Relaxed surfaces of TiO2 (P42/n)

Miller indices refer to the conventional cell with roughly a = 7.9 Å, c = 7.2 Å. A slab's termination, or an adsorbate's site, needn't be the most stable one. Unless it was free, the lattice is the bulk crystal's, which may come from another functional.

A (001) slab (40 O and 20 Ti atoms), relaxed in r2SCAN with the first 26 atoms held:
60
Lattice="7.7443 0 0 0 7.7443 0 0 0 27.5677" pbc="T T F"
O 1.936 5.808 11.064
Ti 1.985 3.994 11.158
Ti 1.887 7.623 11.158
O 3.445 0.728 11.575
O 0.427 3.144 11.575
Ti 5.808 5.808 12.008
O 0.728 0.427 12.442
O 3.144 3.445 12.442
Ti 3.994 1.887 12.859
Ti 7.623 1.985 12.859
O 5.808 1.936 12.953
O 7.146 5.277 13.116
O 4.47 6.339 13.116
O 3.274 1.405 14.452
O 0.598 2.467 14.452
O 1.936 5.808 14.615
Ti 0.121 5.76 14.709
Ti 3.751 5.857 14.709
O 4.6 4.299 15.126
O 7.016 7.317 15.126
Ti 1.936 1.936 15.559
O 7.317 4.6 15.993
O 4.299 7.016 15.993
Ti 5.857 0.121 16.41
Ti 5.76 3.751 16.41
O 5.808 1.936 16.504
O 3.227 0.247 7.21
O 1.819 2.536 7.168
O 2.058 5.517 7.57
O 4.607 4.601 7.933
Ti 3.742 6.314 7.872
Ti 1.266 3.99 8.05
O 5.628 7.098 8.062
Ti 2.736 1.499 8.375
O 7.259 3.823 8.589
O 4.686 1.92 9.107
Ti 5.516 3.698 9.117
O 2.348 3.411 9.475
Ti 5.281 0.115 9.556
O 1.549 0.736 9.569
O 3.711 6.894 9.59
O 5.378 4.506 10.764
O 6.282 7.214 10.976
O 2.41 3.342 16.591
O 1.506 0.634 16.804
O 7.584 3.022 17.978
Ti 1.409 3.987 18.012
O 5.421 4.608 17.999
O 6.22 7.283 18.093
O 0.813 5.792 18.46
Ti 1.644 7.57 18.451
O 3.387 7.695 18.979
Ti 6.609 5.371 19.193
Ti 5.138 0.118 19.518
O 1.756 3.226 19.506
O 0.735 0.729 19.635
Ti 7.615 2.442 19.696
O 5.93 1.645 19.998
O 7.099 4.119 20.357
O 5.691 6.408 20.4

A (112) slab (80 O and 40 Ti atoms), relaxed in r2SCAN with the first 42 atoms held:
120
Lattice="10.952 0 0 0 13.0532 0 0 0 26.6176" pbc="T T F"
O 0.213 5.279 11.011
O 4.154 0.724 11.569
O 10.381 9.566 11.661
O 0.213 12.278 11.739
Ti 6.965 3.262 11.822
Ti 4.056 9.846 11.785
Ti 9.463 12.925 11.816
O 5.263 3.909 11.899
Ti 1.42 6.341 11.853
O 6.047 6.621 11.978
O 1.322 2.409 12.069
O 2.738 5.344 12.612
O 5.263 10.908 12.627
O 8.214 11.871 12.612
O 9.63 1.451 12.69
O 7.397 9.002 12.829
O 0.571 7.348 13.099
O 3.555 8.645 13.061
Ti 4.056 4.245 13.212
Ti 6.965 10.714 13.25
Ti 0 2.533 13.309
Ti 0 9.059 13.309
Ti 3.987 0.878 13.368
Ti 6.896 7.347 13.405
O 10.381 4.244 13.519
O 7.397 2.947 13.557
O 3.555 2.59 13.789
O 1.322 10.141 13.927
O 5.689 0.685 13.99
O 8.214 6.248 14.006
O 2.738 12.775 14.006
O 9.63 9.183 14.548
O 4.905 4.971 14.64
O 5.689 7.683 14.718
Ti 6.896 1.746 14.833
Ti 9.532 5.251 14.764
Ti 3.987 8.331 14.795
Ti 1.489 11.72 14.802
O 10.739 12.368 14.879
O 0.571 2.026 14.957
O 6.798 10.868 15.049
O 10.739 6.313 15.607
O 9.533 1.123 7.797
O 8.057 11.615 7.847
O 5.224 10.376 8.103
O 2.287 6.104 8.152
O 7.656 3.145 8.344
O 5.249 4.535 8.307
O 2.56 9.025 8.282
Ti 9.509 12.47 8.42
O 8.871 5.498 8.66
O 2.631 11.834 8.664
Ti 7.031 4.819 8.804
O 5.067 1.043 8.85
Ti 3.515 4.923 8.868
Ti 1.563 7.653 8.875
Ti 3.581 10.37 8.932
Ti 6.819 10.744 8.914
O 10.726 8.125 8.998
O 10.943 11.52 9.035
Ti 8.801 2.057 9.178
O 6.54 6.663 9.173
O 2.455 3.592 9.563
O 8.01 9.525 9.687
O 1.271 0.89 9.766
O 10.202 2.986 9.895
O 8.96 0.2 10.022
Ti 1.363 12.143 10.074
O 4.031 6.004 10.201
O 6.283 11.878 10.156
Ti 5.576 0.59 10.32
Ti 1.108 2.602 10.276
Ti 9.417 5.46 10.327
Ti 9.523 8.695 10.268
Ti 5.398 7.164 10.388
O 4.793 8.994 10.357
O 1.939 7.592 10.637
O 7.761 4.531 10.706
O 7.099 1.83 10.75
O 2.801 10.761 10.832
O 9.031 7.096 10.992
O 1.921 4.496 15.626
O 8.151 0.831 15.786
O 3.191 7.062 15.912
O 3.853 9.762 15.867
O 9.013 4 15.98
Ti 5.554 4.428 16.23
O 6.159 2.598 16.26
Ti 1.429 2.897 16.35
Ti 1.535 6.132 16.291
Ti 9.844 8.99 16.342
Ti 5.376 11.003 16.298
O 6.921 5.588 16.417
Ti 9.589 12.503 16.544
O 4.669 12.767 16.461
O 1.992 11.392 16.595
O 0.75 8.606 16.723
O 2.942 2.067 16.93
O 9.681 10.702 16.852
O 8.497 8 17.055
O 4.412 4.929 17.445
Ti 2.151 9.536 17.439
O 0.009 0.072 17.582
O 0.226 3.467 17.619
Ti 4.133 0.848 17.704
Ti 7.371 1.222 17.685
Ti 9.389 3.94 17.743
Ti 7.437 6.669 17.75
Ti 3.921 6.773 17.814
O 5.885 10.549 17.767
O 2.081 6.094 17.958
O 8.321 12.811 17.954
Ti 1.443 12.175 18.197
O 8.392 2.567 18.336
O 5.703 7.058 18.311
O 3.296 8.447 18.273
O 5.728 1.216 18.515
O 8.665 5.488 18.466
O 1.419 10.469 18.821
O 2.895 13.031 18.771

A (101) slab (40 O and 20 Ti atoms), relaxed in r2SCAN with the first 24 atoms held:
60
Lattice="7.7443 0 0 0 10.5077 0 0 0 25.1685" pbc="T T F"
O 1.936 2.358 10.663
O 0.728 5.568 10.667
Ti 5.76 10.136 10.731
O 2.467 9.611 10.864
O 3.445 6.376 11.103
O 4.6 0.9 11.307
O 4.47 3.762 11.409
O 5.808 8.735 11.888
Ti 1.887 6.032 11.985
O 7.146 2.98 12.127
O 6.339 5.854 12.496
Ti 5.808 4.12 12.584
Ti 1.936 9.373 12.584
O 1.405 7.639 12.673
O 0.598 0.006 13.041
Ti 5.857 7.461 13.184
O 1.936 4.758 13.28
O 3.274 9.73 13.759
O 3.144 2.085 13.862
O 4.299 7.117 14.065
O 5.277 3.882 14.305
Ti 1.985 3.357 14.438
O 5.808 0.627 14.505
O 7.016 7.925 14.501
O 7.032 5.175 7.713
O 6.931 2.096 7.786
O 1.143 10.281 8.189
Ti 5.898 3.759 8.273
Ti 7.224 0.46 8.411
O 4.428 5.007 8.456
O 3.426 7.973 8.619
O 4.511 2.473 8.91
O 5.814 9.882 8.938
O 0.719 7.695 9.058
Ti 7.475 6.129 9.217
Ti 1.998 8.927 9.168
Ti 4.223 6.496 9.425
O 6.818 3.886 9.803
O 5.944 6.885 9.761
O 7.287 0.809 10.308
Ti 3.8 2.357 10.501
Ti 0.156 2.588 10.598
Ti 7.588 0.397 14.57
Ti 3.944 0.628 14.668
O 0.457 2.176 14.861
O 1.8 6.608 15.408
O 0.926 9.607 15.366
Ti 3.521 6.996 15.743
Ti 5.746 4.566 16
Ti 0.269 7.364 15.951
O 7.025 5.798 16.11
O 1.93 3.611 16.231
O 3.233 0.513 16.259
O 4.319 5.52 16.55
O 3.316 8.486 16.713
Ti 0.521 2.525 16.757
Ti 1.846 9.734 16.895
O 6.602 3.212 16.979
O 0.813 0.889 17.382
O 0.713 8.318 17.456

A (102) slab (80 O and 40 Ti atoms), relaxed in r2SCAN with the first 56 atoms held:
120
Lattice="7.7443 0 0 0 17.0392 0 0 0 29.2593" pbc="T T F"
O 3.274 8.959 11.823
O 7.016 7.013 11.974
Ti 5.808 13.98 12.209
Ti 1.887 15.984 12.226
O 2.467 2.695 12.258
Ti 5.76 3.235 12.293
O 7.317 4.181 12.318
O 6.339 15.658 12.658
O 3.144 11.651 12.799
O 5.808 1.547 12.964
Ti 0.121 5.77 13.002
Ti 3.751 5.859 12.962
O 5.808 10.066 12.964
Ti 7.623 10.15 13.029
O 1.936 5.854 13.067
Ti 3.994 10.061 13.07
O 1.936 14.373 13.067
O 4.6 4.269 13.232
O 1.405 0.262 13.374
O 0.427 11.739 13.713
Ti 1.985 12.685 13.738
Ti 1.936 1.94 13.823
O 5.277 13.225 13.773
Ti 5.857 16.975 13.806
O 0.728 8.907 14.057
O 4.47 6.961 14.209
O 4.299 16.377 14.539
O 0.598 2.885 14.608
O 7.146 5.996 14.651
O 3.445 9.543 14.721
O 3.274 1.919 15.051
O 7.016 17.012 15.202
Ti 5.808 6.94 15.437
Ti 1.887 8.944 15.454
O 2.467 12.695 15.486
Ti 5.76 13.235 15.521
O 7.317 14.181 15.546
O 6.339 8.618 15.885
O 3.144 4.611 16.027
O 5.808 3.027 16.192
O 5.808 11.546 16.192
Ti 0.121 15.77 16.23
Ti 3.751 15.859 16.19
Ti 3.994 3.022 16.297
Ti 7.623 3.11 16.257
O 1.936 7.334 16.295
O 1.936 15.853 16.295
O 4.6 14.269 16.46
O 1.405 10.262 16.602
O 0.427 4.699 16.941
Ti 1.985 5.645 16.966
O 5.277 6.185 17.001
Ti 5.857 9.936 17.034
Ti 1.936 11.94 17.051
O 0.728 1.868 17.285
O 4.47 16.961 17.437
O 0.213 0.152 8.133
O 4.224 12.81 8.38
O 3.976 15.791 8.687
O 6.812 14.333 8.938
Ti 4.977 14.327 9.012
O 7.192 11.457 9.146
O 2.629 10.473 9.29
O 3.184 1.711 9.51
O 6.67 5.611 9.532
Ti 7.615 0.284 9.711
O 1.54 7.764 9.757
O 5.876 8.622 9.784
Ti 3.386 11.994 9.771
Ti 0.085 13.063 9.786
Ti 4.045 0.11 9.904
O 1.874 13.047 10.014
O 5.775 0.303 10.065
O 1.448 4.408 10.115
O 0.362 2.156 10.223
Ti 7.385 4.105 10.178
Ti 6.338 10.322 10.253
Ti 2.088 2.733 10.479
O 5.684 3.309 10.546
Ti 5.922 6.962 10.524
Ti 1.966 9.165 10.467
O 4.868 11.194 10.704
O 4.614 13.963 10.792
O 0.851 16.094 10.793
O 4.416 6.333 11.329
O 0.283 9.967 11.261
O 7.192 13.055 11.496
O 3.478 16.585 11.556
O 4.266 9.335 17.703
O 0.553 12.865 17.763
O 3.329 2.547 17.93
O 7.461 15.952 17.998
O 6.894 9.826 18.466
O 3.13 11.957 18.468
O 2.877 14.726 18.555
Ti 1.822 1.918 18.735
O 2.06 5.571 18.713
Ti 5.656 6.148 18.78
Ti 5.778 16.755 18.792
O 7.382 6.725 19.036
Ti 1.406 15.597 19.006
O 6.296 4.473 19.144
Ti 0.36 4.776 19.081
O 1.97 8.577 19.194
O 5.87 12.872 19.246
Ti 3.699 8.771 19.356
O 1.868 0.259 19.475
O 6.204 1.117 19.502
Ti 0.129 8.596 19.548
Ti 7.659 12.856 19.473
Ti 4.358 13.925 19.489
O 1.075 3.269 19.727
O 4.561 7.169 19.749
O 5.115 15.447 19.969
O 0.552 14.463 20.113
Ti 2.768 11.593 20.247
O 0.932 11.587 20.322
O 3.768 10.129 20.573
O 3.521 13.109 20.879
O 7.531 8.728 21.126
